Relaxed structures from a DFT study of an adlayer of SiCl on W(110)

They can include metastable forms and reference structures, such as a clean host or a free molecule. Learned potentials proposed many of the starting structures, and made any amorphous part.

A slab (Cl14Si14W64), relaxed in rev-vdW-DF2 with the first 32 atoms held:
92
Lattice="10.9878 0 0 -3.6626 10.3594 0 0 0 25" pbc="T T F"
W 0 0 6
W 2.747 0 6
W 5.494 0 6
W 8.241 0 6
W -0.916 2.59 6
W 1.831 2.59 6
W 4.578 2.59 6
W 7.325 2.59 6
W -1.831 5.18 6
W 0.916 5.18 6
W 3.663 5.18 6
W 6.41 5.18 6
W -2.747 7.769 6
W 0 7.769 6
W 2.747 7.769 6
W 5.494 7.769 6
W 0.916 1.295 8.243
W 3.663 1.295 8.243
W 6.41 1.295 8.243
W 9.156 1.295 8.243
W 0 3.885 8.243
W 2.747 3.885 8.243
W 5.494 3.885 8.243
W 8.241 3.885 8.243
W -0.916 6.475 8.243
W 1.831 6.475 8.243
W 4.578 6.475 8.243
W 7.325 6.475 8.243
W -1.831 9.064 8.243
W 0.916 9.064 8.243
W 3.663 9.064 8.243
W 6.41 9.064 8.243
W 4.578 2.59 10.441
W 2.747 7.77 10.443
W 0 0.005 10.486
W 2.744 0.015 10.49
W -0.916 2.589 10.481
W 1.825 2.598 10.469
W 7.332 2.582 10.47
W 0.898 5.202 10.489
W 3.677 5.186 10.469
W 6.413 5.165 10.49
W 9.156 5.174 10.486
W -2.747 7.769 10.511
W 0 7.787 10.495
W 5.495 7.752 10.494
W 4.596 10.337 10.488
W 1.817 10.353 10.47
W 6.469 1.232 12.651
W 0.954 1.341 12.75
W 9.176 1.309 12.717
W 3.702 1.358 12.694
W 5.454 3.822 12.694
W -0.019 3.869 12.715
W 2.686 3.948 12.651
W 7.375 6.441 12.718
W 1.917 6.526 12.671
W 3.58 9.013 12.671
W -1.88 9.098 12.718
W 8.202 3.839 12.751
W 4.631 6.44 12.754
W -0.876 6.494 12.771
W 6.371 9.045 12.768
W 0.862 9.1 12.756
Si 1.097 5.191 14.51
Si 4.382 10.358 14.514
Si 2.735 0.221 14.573
Si 6.412 4.963 14.574
Si 9.083 5.271 14.611
Si -3.598 10.273 14.608
Si 5.419 1.821 14.715
Si 3.734 3.366 14.717
Si 6.153 7.535 14.695
Si -0.662 8.007 14.696
Si 0.224 2.592 14.924
Si 8.931 2.591 14.925
Si 3.527 6.969 14.938
Si 1.963 8.581 14.943
Cl 1.052 5.786 16.466
Cl 4.435 9.756 16.468
Cl 2.861 0.634 16.558
Cl 6.287 4.551 16.56
Cl -1.821 5.214 16.646
Cl 7.306 10.33 16.643
Cl 5.701 1.5 16.71
Cl 3.446 3.687 16.711
Cl 6.733 7.49 16.659
Cl -1.246 8.054 16.658
Cl 8.504 2.329 16.947
Cl 0.643 2.856 16.947
Cl 3.87 6.639 16.99
Cl 1.615 8.906 16.995

A slab (Cl15Si15W64), relaxed in rev-vdW-DF2 with the first 32 atoms held:
94
Lattice="10.9878 0 0 -3.6626 10.3594 0 0 0 25" pbc="T T F"
W 0 0 6
W 2.747 0 6
W 5.494 0 6
W 8.241 0 6
W -0.916 2.59 6
W 1.831 2.59 6
W 4.578 2.59 6
W 7.325 2.59 6
W -1.831 5.18 6
W 0.916 5.18 6
W 3.663 5.18 6
W 6.41 5.18 6
W -2.747 7.769 6
W 0 7.769 6
W 2.747 7.769 6
W 5.494 7.769 6
W 0.916 1.295 8.243
W 3.663 1.295 8.243
W 6.41 1.295 8.243
W 9.156 1.295 8.243
W 0 3.885 8.243
W 2.747 3.885 8.243
W 5.494 3.885 8.243
W 8.241 3.885 8.243
W -0.916 6.475 8.243
W 1.831 6.475 8.243
W 4.578 6.475 8.243
W 7.325 6.475 8.243
W -1.831 9.064 8.243
W 0.916 9.064 8.243
W 3.663 9.064 8.243
W 6.41 9.064 8.243
W 3.647 5.153 10.433
W -0.004 0.016 10.505
W 2.758 0.009 10.511
W -0.916 2.596 10.488
W 1.822 2.593 10.495
W 4.558 2.587 10.488
W 7.332 2.58 10.462
W 0.904 5.19 10.485
W 6.396 5.165 10.461
W 9.147 5.193 10.466
W -2.751 7.79 10.499
W -0.002 7.787 10.483
W 2.739 7.779 10.483
W 5.509 7.784 10.451
W 4.593 10.345 10.49
W 1.829 10.357 10.491
W 6.393 1.312 12.635
W 4.505 6.478 12.569
W 0.95 1.291 12.726
W 0.007 3.872 12.744
W 5.51 3.867 12.691
W 8.224 3.948 12.671
W 1.85 6.428 12.678
W -0.967 6.504 12.693
W 7.221 6.484 12.725
W 3.759 1.27 12.804
W 9.107 1.339 12.765
W 2.795 3.879 12.751
W 1.021 8.98 12.787
W 3.692 9.048 12.754
W -1.767 9.094 12.766
W 6.444 9.085 12.777
Si 7.546 2.454 14.515
Si 4.138 5.033 14.533
Si 5.36 7.581 14.501
Si -0.449 2.231 14.627
Si 2.361 2.283 14.6
Si -1.386 4.902 14.567
Si 0.49 7.279 14.602
Si -2.491 7.47 14.561
Si 1.391 4.882 14.688
Si 6.732 4.938 14.677
Si -0.285 9.974 14.731
Si -3.136 10.075 14.676
Si 4.989 10.173 14.678
Si 5.314 1.3 14.974
Si 2.462 9.499 14.95
Cl 7.834 2.494 16.488
Cl 3.916 5.055 16.536
Cl 5.409 7.542 16.508
Cl 2.423 2.225 16.594
Cl -1.53 4.885 16.566
Cl 0.159 7.246 16.582
Cl 8.307 7.437 16.569
Cl -0.407 2.327 16.654
Cl -3.057 10.125 16.718
Cl 5.026 10.287 16.739
Cl 1.255 4.742 16.762
Cl 6.672 4.987 16.769
Cl 2.642 8.561 16.801
Cl -0.165 9.957 16.802
Cl 5.171 2.067 16.918

A slab (Cl15Si15W64), relaxed in rev-vdW-DF2 with the first 32 atoms held:
94
Lattice="10.9878 0 0 -3.6626 10.3594 0 0 0 25" pbc="T T F"
W 0 0 6
W 2.747 0 6
W 5.494 0 6
W 8.241 0 6
W -0.916 2.59 6
W 1.831 2.59 6
W 4.578 2.59 6
W 7.325 2.59 6
W -1.831 5.18 6
W 0.916 5.18 6
W 3.663 5.18 6
W 6.41 5.18 6
W -2.747 7.769 6
W 0 7.769 6
W 2.747 7.769 6
W 5.494 7.769 6
W 0.916 1.295 8.243
W 3.663 1.295 8.243
W 6.41 1.295 8.243
W 9.156 1.295 8.243
W 0 3.885 8.243
W 2.747 3.885 8.243
W 5.494 3.885 8.243
W 8.241 3.885 8.243
W -0.916 6.475 8.243
W 1.831 6.475 8.243
W 4.578 6.475 8.243
W 7.325 6.475 8.243
W -1.831 9.064 8.243
W 0.916 9.064 8.243
W 3.663 9.064 8.243
W 6.41 9.064 8.243
W 10.057 2.563 10.433
W 5.494 0.006 10.488
W 8.231 0.003 10.495
W 1.818 2.575 10.461
W 4.568 2.602 10.467
W 7.313 2.6 10.486
W 0.931 5.194 10.451
W 3.659 5.2 10.501
W 6.408 5.197 10.483
W 9.149 5.189 10.483
W 0.015 7.755 10.49
W 2.743 7.785 10.505
W 5.505 7.778 10.51
W 8.239 7.767 10.49
W -0.909 10.349 10.462
W 7.305 10.356 10.488
W -0.072 3.888 12.569
W -1.848 9.082 12.635
W 0.931 1.277 12.691
W 6.416 1.281 12.745
W 3.645 1.358 12.67
W 8.26 3.837 12.679
W 2.641 3.891 12.725
W 5.44 3.915 12.694
W 3.696 9.06 12.726
W 9.205 1.288 12.751
W 7.429 6.391 12.786
W -0.886 6.458 12.754
W 1.869 6.494 12.779
W 4.646 6.506 12.767
W 6.505 9.04 12.8
W 0.867 9.107 12.765
Si -0.446 2.445 14.533
Si 0.78 4.992 14.5
Si -0.694 10.223 14.514
Si 5.021 2.314 14.566
Si 6.897 4.689 14.601
Si 3.912 4.885 14.559
Si 2.295 10.001 14.627
Si 5.106 10.051 14.6
Si 2.153 2.346 14.678
Si 7.799 2.292 14.686
Si 6.128 7.388 14.733
Si 3.277 7.487 14.678
Si 0.414 7.582 14.677
Si -2.117 6.907 14.949
Si -2.925 9.068 14.969
Cl -0.665 2.47 16.537
Cl 0.832 4.951 16.507
Cl -0.407 10.261 16.487
Cl 4.877 2.295 16.565
Cl 6.565 4.657 16.581
Cl 3.728 4.847 16.567
Cl 5.168 9.995 16.594
Cl 3.354 7.535 16.72
Cl 0.447 7.695 16.739
Cl 2.338 10.096 16.655
Cl 7.661 2.152 16.76
Cl 2.091 2.395 16.771
Cl -1.935 5.968 16.798
Cl 6.248 7.37 16.806
Cl -3.071 9.841 16.909

A slab (Cl15Si15W64), relaxed in rev-vdW-DF2 with the first 32 atoms held:
94
Lattice="10.9878 0 0 -3.6626 10.3594 0 0 0 25" pbc="T T F"
W 0 0 6
W 2.747 0 6
W 5.494 0 6
W 8.241 0 6
W -0.916 2.59 6
W 1.831 2.59 6
W 4.578 2.59 6
W 7.325 2.59 6
W -1.831 5.18 6
W 0.916 5.18 6
W 3.663 5.18 6
W 6.41 5.18 6
W -2.747 7.769 6
W 0 7.769 6
W 2.747 7.769 6
W 5.494 7.769 6
W 0.916 1.295 8.243
W 3.663 1.295 8.243
W 6.41 1.295 8.243
W 9.156 1.295 8.243
W 0 3.885 8.243
W 2.747 3.885 8.243
W 5.494 3.885 8.243
W 8.241 3.885 8.243
W -0.916 6.475 8.243
W 1.831 6.475 8.243
W 4.578 6.475 8.243
W 7.325 6.475 8.243
W -1.831 9.064 8.243
W 0.916 9.064 8.243
W 3.663 9.064 8.243
W 6.41 9.064 8.243
W 1.816 10.333 10.433
W 2.736 0.01 10.485
W 10.978 0.013 10.467
W -0.919 2.61 10.5
W 1.829 2.608 10.483
W 4.571 2.599 10.483
W 7.341 2.603 10.451
W -1.835 5.195 10.505
W 0.927 5.188 10.51
W 3.66 5.178 10.491
W 6.425 5.165 10.49
W -2.747 7.776 10.488
W -0.009 7.772 10.494
W 2.727 7.766 10.488
W 5.501 7.759 10.463
W 4.565 10.344 10.461
W 6.337 1.298 12.569
W 4.563 6.491 12.634
W 3.682 1.249 12.678
W 0.865 1.325 12.693
W 9.052 1.302 12.725
W -0.882 6.471 12.726
W 3.679 9.046 12.691
W -1.824 9.052 12.744
W 6.395 9.127 12.671
W 2.854 3.801 12.788
W 0.066 3.915 12.764
W 5.525 3.868 12.754
W 8.277 3.904 12.779
W 1.929 6.451 12.803
W 7.277 6.517 12.766
W 0.963 9.059 12.75
Si 7.193 2.4 14.501
Si 5.714 7.632 14.517
Si 2.304 10.212 14.532
Si 2.322 2.1 14.603
Si -0.663 2.293 14.559
Si -2.281 7.412 14.627
Si 0.53 7.463 14.6
Si -3.217 10.084 14.567
Si 1.546 4.796 14.729
Si -1.302 4.896 14.676
Si 6.822 4.992 14.68
Si -0.44 10.062 14.687
Si 4.901 10.114 14.677
Si 4.296 4.319 14.952
Si 3.486 6.479 14.977
Cl 7.235 2.356 16.508
Cl 6.007 7.67 16.489
Cl 2.089 10.224 16.535
Cl 1.989 2.067 16.583
Cl 10.135 2.257 16.568
Cl 0.597 7.407 16.593
Cl -3.36 10.065 16.566
Cl -1.221 4.947 16.717
Cl 6.864 5.103 16.742
Cl -2.234 7.508 16.655
Cl 4.474 3.384 16.805
Cl 1.667 4.778 16.799
Cl -0.574 9.924 16.761
Cl 4.842 10.163 16.767
Cl 3.346 7.238 16.927

A slab (Cl15Si15W64), relaxed in rev-vdW-DF2 with the first 32 atoms held:
94
Lattice="10.9878 0 0 -3.6626 10.3594 0 0 0 25" pbc="T T F"
W 0 0 6
W 2.747 0 6
W 5.494 0 6
W 8.241 0 6
W -0.916 2.59 6
W 1.831 2.59 6
W 4.578 2.59 6
W 7.325 2.59 6
W -1.831 5.18 6
W 0.916 5.18 6
W 3.663 5.18 6
W 6.41 5.18 6
W -2.747 7.769 6
W 0 7.769 6
W 2.747 7.769 6
W 5.494 7.769 6
W 0.916 1.295 8.243
W 3.663 1.295 8.243
W 6.41 1.295 8.243
W 9.156 1.295 8.243
W 0 3.885 8.243
W 2.747 3.885 8.243
W 5.494 3.885 8.243
W 8.241 3.885 8.243
W -0.916 6.475 8.243
W 1.831 6.475 8.243
W 4.578 6.475 8.243
W 7.325 6.475 8.243
W -1.831 9.064 8.243
W 0.916 9.064 8.243
W 3.663 9.064 8.243
W 6.41 9.064 8.243
W 1.843 2.599 10.447
W 3.646 5.183 10.441
W 2.729 7.765 10.45
W 5.51 7.769 10.45
W 2.755 0.026 10.499
W 5.499 0.015 10.487
W 4.577 2.573 10.465
W 7.336 2.562 10.506
W 10.058 2.588 10.486
W 0.904 5.205 10.488
W 6.413 5.162 10.471
W 9.137 5.185 10.504
W -0.032 7.766 10.479
W 8.227 7.771 10.521
W -3.652 10.355 10.527
W 4.606 10.353 10.492
W -0.028 3.885 12.608
W 5.463 3.869 12.615
W 4.525 6.524 12.568
W 0.941 9.019 12.623
W 3.633 9.046 12.647
W 6.393 1.314 12.722
W 0.945 1.418 12.714
W 2.783 3.92 12.67
W 1.79 6.473 12.748
W 9.205 1.222 12.782
W 3.712 1.334 12.81
W 8.201 3.819 12.815
W 7.322 6.39 12.759
W -0.949 6.504 12.799
W 6.39 8.927 12.82
W -1.788 9.156 12.767
Si 4.135 5.067 14.496
Si -3.377 10.279 14.543
Si -2.525 7.706 14.585
Si 4.875 9.896 14.648
Si 7.941 2.146 14.747
Si 1.539 4.631 14.734
Si -1.311 4.762 14.69
Si 5.754 7.017 14.713
Si 2.305 9.207 14.747
Si -0.184 9.933 14.665
Si 2.474 2.337 14.782
Si 6.642 4.611 14.757
Si 0.078 2.671 14.975
Si 0.383 6.562 15.058
Si 5.587 1.07 15.258
Cl 3.152 5.158 16.42
Cl 2.538 8.079 16.443
Cl 0.405 0.419 16.546
Cl 8.652 5.075 16.485
Cl 5.957 3.796 16.599
Cl -2.699 7.904 16.605
Cl 8.543 2.211 16.719
Cl -0.32 9.576 16.674
Cl 4.956 9.707 16.683
Cl 3.089 2.228 16.754
Cl 5.562 6.87 16.788
Cl 0.161 6.578 17.142
Cl 0.301 3.419 17.189
Cl 5.808 0.94 17.366
Cl 0.825 4.077 19.436

A slab (Cl16Si16W64), relaxed in rev-vdW-DF2 with the first 32 atoms held:
96
Lattice="10.9878 0 0 -3.6626 10.3594 0 0 0 25" pbc="T T F"
W 0 0 6
W 2.747 0 6
W 5.494 0 6
W 8.241 0 6
W -0.916 2.59 6
W 1.831 2.59 6
W 4.578 2.59 6
W 7.325 2.59 6
W -1.831 5.18 6
W 0.916 5.18 6
W 3.663 5.18 6
W 6.41 5.18 6
W -2.747 7.769 6
W 0 7.769 6
W 2.747 7.769 6
W 5.494 7.769 6
W 0.916 1.295 8.243
W 3.663 1.295 8.243
W 6.41 1.295 8.243
W 9.156 1.295 8.243
W 0 3.885 8.243
W 2.747 3.885 8.243
W 5.494 3.885 8.243
W 8.241 3.885 8.243
W -0.916 6.475 8.243
W 1.831 6.475 8.243
W 4.578 6.475 8.243
W 7.325 6.475 8.243
W -1.831 9.064 8.243
W 0.916 9.064 8.243
W 3.663 9.064 8.243
W 6.41 9.064 8.243
W 2.741 0.003 10.479
W 5.489 0.003 10.479
W 8.236 0.003 10.479
W 10.982 0.003 10.479
W 1.826 2.593 10.479
W 4.573 2.593 10.479
W 7.32 2.593 10.479
W 10.067 2.593 10.479
W 0.91 5.183 10.48
W 3.658 5.183 10.48
W 6.404 5.183 10.479
W 9.151 5.183 10.479
W -0.005 7.773 10.48
W 2.742 7.773 10.48
W 5.489 7.773 10.48
W 8.236 7.773 10.48
W 0.912 1.297 12.714
W 3.659 1.297 12.713
W 6.405 1.297 12.713
W 9.152 1.297 12.713
W -0.003 3.887 12.714
W 2.743 3.886 12.714
W 5.49 3.887 12.715
W 8.238 3.887 12.714
W -0.918 6.476 12.715
W 1.83 6.476 12.715
W 4.576 6.477 12.714
W 7.322 6.476 12.715
W -1.834 9.066 12.714
W 0.912 9.067 12.715
W 3.66 9.067 12.714
W 6.407 9.067 12.715
Si -0.441 2.252 14.614
Si 2.307 2.252 14.615
Si 5.054 2.252 14.615
Si 7.8 2.252 14.615
Si -1.355 4.843 14.616
Si 1.391 4.843 14.616
Si 4.137 4.843 14.614
Si 6.886 4.842 14.616
Si -2.27 7.432 14.615
Si 0.478 7.432 14.616
Si 3.225 7.433 14.616
Si 5.971 7.433 14.616
Si -3.183 10.021 14.617
Si -0.438 10.023 14.616
Si 2.309 10.021 14.616
Si 5.057 10.021 14.616
Cl -0.434 2.247 16.643
Cl 2.313 2.247 16.643
Cl 5.059 2.248 16.643
Cl 7.806 2.247 16.643
Cl -1.348 4.837 16.645
Cl 1.398 4.837 16.645
Cl 4.145 4.838 16.643
Cl 6.893 4.837 16.644
Cl -2.263 7.427 16.643
Cl 0.484 7.428 16.645
Cl 3.231 7.428 16.645
Cl 5.978 7.427 16.645
Cl -3.178 10.018 16.646
Cl -0.431 10.018 16.645
Cl 2.316 10.018 16.645
Cl 5.063 10.018 16.645

A slab (Cl16Si16W64), relaxed in rev-vdW-DF2 with the first 32 atoms held:
96
Lattice="10.9878 0 0 -3.6626 10.3594 0 0 0 25" pbc="T T F"
W 0 0 6
W 2.747 0 6
W 5.494 0 6
W 8.241 0 6
W -0.916 2.59 6
W 1.831 2.59 6
W 4.578 2.59 6
W 7.325 2.59 6
W -1.831 5.18 6
W 0.916 5.18 6
W 3.663 5.18 6
W 6.41 5.18 6
W -2.747 7.769 6
W 0 7.769 6
W 2.747 7.769 6
W 5.494 7.769 6
W 0.916 1.295 8.243
W 3.663 1.295 8.243
W 6.41 1.295 8.243
W 9.156 1.295 8.243
W 0 3.885 8.243
W 2.747 3.885 8.243
W 5.494 3.885 8.243
W 8.241 3.885 8.243
W -0.916 6.475 8.243
W 1.831 6.475 8.243
W 4.578 6.475 8.243
W 7.325 6.475 8.243
W -1.831 9.064 8.243
W 0.916 9.064 8.243
W 3.663 9.064 8.243
W 6.41 9.064 8.243
W 2.746 0.063 10.433
W 1.83 2.653 10.434
W 0.914 5.243 10.433
W -0.001 7.833 10.434
W 5.501 0.001 10.454
W 7.325 2.537 10.495
W 4.585 2.591 10.454
W 6.409 5.127 10.495
W 3.669 5.181 10.454
W 5.494 7.716 10.495
W 2.754 7.771 10.454
W 4.577 10.307 10.495
W 10.049 2.569 10.561
W 9.134 5.16 10.561
W 8.218 7.749 10.56
W 7.303 10.339 10.56
W 6.422 1.167 12.72
W 3.676 1.349 12.676
W 0.959 1.575 12.677
W 5.508 3.757 12.717
W 2.761 3.939 12.677
W 0.041 4.165 12.675
W 4.59 6.346 12.72
W 1.844 6.53 12.676
W -0.873 6.755 12.677
W 3.677 8.935 12.717
W 0.931 9.12 12.678
W -1.79 9.344 12.675
W 9.251 0.764 12.863
W 8.334 3.354 12.864
W 7.418 5.946 12.862
W 6.502 8.534 12.864
Si -0.66 2.539 14.361
Si -1.577 5.128 14.36
Si -2.491 7.719 14.361
Si -3.407 10.308 14.36
Si 5.052 2.152 14.621
Si 2.252 2.364 14.626
Si 4.14 4.739 14.622
Si 1.333 4.953 14.623
Si 3.221 7.331 14.621
Si 0.419 7.545 14.626
Si 2.311 9.92 14.623
Si -0.498 10.133 14.623
Si 7.877 1.688 14.769
Si 6.962 4.282 14.768
Si 6.045 6.869 14.77
Si 5.129 9.46 14.77
Cl 0.265 0.237 16.363
Cl -0.651 2.827 16.364
Cl -1.566 5.417 16.363
Cl -2.482 8.007 16.364
Cl 5.049 2.003 16.635
Cl 4.133 4.593 16.637
Cl 3.218 7.183 16.636
Cl 2.301 9.773 16.637
Cl 2.194 2.404 16.664
Cl 1.278 4.994 16.66
Cl 0.363 7.583 16.665
Cl -0.553 10.173 16.659
Cl 7.923 1.533 16.819
Cl 7.008 4.123 16.817
Cl 6.092 6.713 16.819
Cl 5.176 9.303 16.82
